Relaxed crystal structures

Ti2TaC2 (C2/c), relaxed in r2SCAN:
{"group": "C2/c", "cell": {"a": 5.321, "b": 9.258, "c": 5.337, "beta": 108.61}, "sites": [["Ti", "4e", 0, 0.0693, 0.25], ["Ti", "4e", 0, 0.7522, 0.25], ["Ta", "4e", 0, 0.4308, 0.25], ["C", "8f", 0.2484, 0.0855, 0.0015]]}

Nb2Cr2C3 (R-3m), relaxed in r2SCAN:
{"group": "R-3m", "cell": {"a": 3.083, "c": 28.742}, "sites": [["Nb", "6c", 0, 0, 0.2869], ["Cr", "6c", 0, 0, 0.1262], ["C", "3a", 0, 0, 0], ["C", "6c", 0, 0, 0.4279]]}

Nb2Cr2C3 (R-3m), no spin, relaxed in r2SCAN:
{"group": "R-3m", "cell": {"a": 3.036, "c": 28.35}, "sites": [["Nb", "6c", 0, 0, 0.2852], ["Cr", "6c", 0, 0, 0.1278], ["C", "3a", 0, 0, 0], ["C", "6c", 0, 0, 0.4302]]}
